Relaxed structures from a DFT study of these cases, among others:
- the reaction AlI* + F* + HI(g) → AlI2* + HF(g) at a top Al atom (originally bonded to 5 F) on α-AlF3(01-12) at its fivefold site
- the reaction AlI2* + F* → Al vacancy + AlFI2(g) at a top Al atom (originally bonded to 5 F) on α-AlF3(01-12) at its fivefold site
- the reaction Al* + 3 F* → Al vacancy + AlF3(g) at a top Al atom (originally bonded to 5 F) on α-AlF3(01-12) at its fivefold site
- the reaction Al* + 3 F* + 2 HI(g) → Al vacancy + AlFI2(g) + 2 HF(g) at a top Al atom (originally bonded to 5 F) on α-AlF3(01-12) at its fivefold site
- the vacancy left by removing a top Al atom (originally bonded to 5 F) and 3 F on α-AlF3(01-12) at its fivefold site
- the etch reaction AlF3(s) + 2 HI(g) → AlFI2(g) + 2 HF(g) of bulk AlF3 (R-3c)
- gaseous AlFI2
- the reaction AlI* + F* + SiI4(g) → AlI2* + SiFI3(g) at a top Al atom (originally bonded to 5 F) on α-AlF3(01-12) at its fivefold site

They can include metastable forms and reference structures, such as a clean host or a free molecule. Learned potentials proposed many of the starting structures, and made any amorphous part.

A slab (Al48F142I2), relaxed in r2SCAN+rVV10 with the first 56 atoms held:
192
Lattice="13.872 0 0 0.5614 13.8607 0 0 0 30" pbc="T T F"
F 6.68 0.451 6
F 13.616 0.451 6.001
F 3.353 3.916 6
F 10.285 3.914 6.001
F 6.958 7.379 6.001
F 13.898 7.383 6
F 3.633 10.847 6
F 10.57 10.849 6
F 1.965 0.369 7.363
F 8.901 0.369 7.363
F 3.991 1.794 7.396
F 10.927 1.794 7.397
F 5.574 3.834 7.363
F 12.509 3.834 7.362
F 0.663 5.26 7.395
F 7.6 5.259 7.396
F 2.246 7.3 7.363
F 9.181 7.299 7.362
F 4.272 8.725 7.396
F 11.207 8.725 7.395
F 5.854 10.765 7.363
F 12.791 10.765 7.363
F 0.944 12.19 7.396
F 7.88 12.19 7.396
Al 0.153 0.141 7.579
Al 7.089 0.141 7.579
Al 3.762 3.606 7.579
Al 10.697 3.606 7.58
Al 0.434 7.072 7.579
Al 7.37 7.071 7.579
Al 4.042 10.536 7.579
Al 10.978 10.537 7.579
Al 3.605 0.18 7.966
Al 10.541 0.18 7.967
Al 0.277 3.646 7.966
Al 7.214 3.645 7.967
Al 3.886 7.111 7.966
Al 10.822 7.111 7.965
Al 0.559 10.576 7.966
Al 7.494 10.576 7.966
F 6.93 1.913 8.076
F 13.866 1.913 8.076
F 2.002 3.298 8.083
F 8.938 3.297 8.086
F 3.603 5.378 8.076
F 10.539 5.378 8.075
F 5.611 6.763 8.085
F 12.546 6.763 8.082
F 7.211 8.843 8.075
F 14.147 8.843 8.077
F 2.283 10.227 8.084
F 9.219 10.228 8.083
F 3.883 12.308 8.076
F 10.819 12.308 8.077
F 5.891 13.693 8.084
F 12.827 13.693 8.084
F 4.129 3.345 9.421
F 0.816 6.801 9.413
F 11.355 10.242 9.424
F 4.414 10.275 9.421
F 1.099 13.738 9.415
F 11.063 3.361 9.47
F 7.729 6.824 9.476
F 8 13.75 9.461
F 3.315 0.617 9.617
F 10.228 0.611 9.605
F 6.888 4.11 9.584
F 13.844 4.072 9.62
F 3.593 7.543 9.616
F 10.498 7.529 9.609
F 7.188 10.973 9.619
F 14.101 11.007 9.61
F 7.607 2.01 10.846
F 12.671 7.522 10.848
F 11.495 12.381 10.843
F 12.396 0.598 10.854
F 0.677 2.03 10.882
F 2.13 4.087 10.911
F 9.084 4.066 10.936
F 4.274 5.49 10.873
F 11.227 5.463 10.945
F 0.94 8.954 10.868
F 2.396 11.002 10.857
F 9.355 10.972 10.877
F 4.553 12.423 10.875
F 5.466 0.624 10.962
F 5.75 7.536 10.964
F 7.881 8.926 10.956
Al 0.277 0.285 11.126
Al 3.88 3.751 11.138
Al 0.556 7.213 11.12
Al 4.154 10.686 11.138
Al 11.093 10.658 11.14
Al 7.216 0.278 11.245
Al 7.341 3.734 11.248
Al 10.826 3.727 11.24
Al 10.682 0.253 11.312
Al 7.495 7.198 11.256
Al 10.959 7.197 11.307
Al 0.691 10.686 11.339
Al 3.748 0.291 11.358
Al 0.417 3.754 11.362
Al 4.026 7.224 11.353
Al 7.625 10.673 11.358
F 10.426 2.015 11.624
F 3.473 2.061 11.616
F 5.597 3.414 11.569
F 12.549 3.407 11.643
F 7.102 5.47 11.62
F 14.029 5.521 11.616
F 2.262 6.891 11.593
F 9.242 6.854 11.625
F 10.732 8.949 11.638
F 3.752 8.987 11.607
F 12.812 10.346 11.612
F 5.862 10.354 11.606
F 7.37 12.429 11.612
F 14.313 12.448 11.608
F 2.548 13.822 11.595
F 9.513 13.784 11.594
F 13.845 0.762 12.856
F 7.689 3.391 12.939
F 3.652 4.231 12.89
F 14.1 7.691 12.854
F 10.798 11.077 12.916
F 3.793 11.158 12.862
F 7.028 0.731 12.995
F 11.417 6.94 13.048
F 7.287 7.519 13.028
F 8.062 10.405 13.036
F 11.684 13.694 12.991
F 4.101 0.011 13.068
F 0.805 3.517 13.094
F 10.588 4.19 13.056
F 4.384 6.95 13.06
F 1.059 10.41 13.065
F 11.345 2.023 14.009
F 9.186 0.737 14.299
F 2.4 7.621 14.306
F 5.969 11.126 14.261
F 8.192 12.512 14.267
F 2.136 0.669 14.4
F 4.294 2.194 14.364
F 9.423 7.627 14.367
F 4.533 9.127 14.43
F 12.9 11.033 14.417
F 1.248 12.549 14.373
Al 0.413 0.426 14.492
F 12.665 4.105 14.481
F 7.827 5.488 14.496
F 0.913 5.653 14.487
Al 0.692 7.395 14.492
Al 4.258 10.865 14.507
Al 7.498 3.785 14.602
Al 3.964 3.901 14.556
Al 11.154 10.91 14.595
Al 10.876 0.416 14.73
F 5.745 4.153 14.729
Al 11.119 7.386 14.733
Al 7.428 0.35 14.826
Al 10.988 3.59 14.76
F 11.434 9.126 14.828
Al 7.711 10.867 14.847
Al 3.924 0.423 14.901
Al 0.553 3.866 14.946
Al 4.141 7.374 14.888
Al 7.609 7.354 14.854
Al 0.839 10.827 14.895
F 12.644 0.036 15.017
F 5.662 0.11 15.039
F 9.199 3.481 14.974
F 12.895 7.152 15.036
F 7.396 9.109 14.989
F 0.238 2.055 15.125
F 7.134 2.186 15.145
F 2.344 3.547 15.105
F 3.78 5.551 15.108
F 5.862 7.018 15.061
F 0.552 9.024 15.138
F 2.624 10.527 15.095
F 9.545 10.581 15.158
F 4.113 12.492 15.155
F 11.085 12.56 15.216
F 7.946 0.114 16.392
F 7.311 11.251 16.411
F 3.587 0.922 16.455
F 0.304 4.253 16.544
F 8.013 7.093 16.456
F 3.719 7.756 16.453
F 0.495 11.264 16.464
I 10.774 5.657 16.588
I 10.974 1.836 16.998
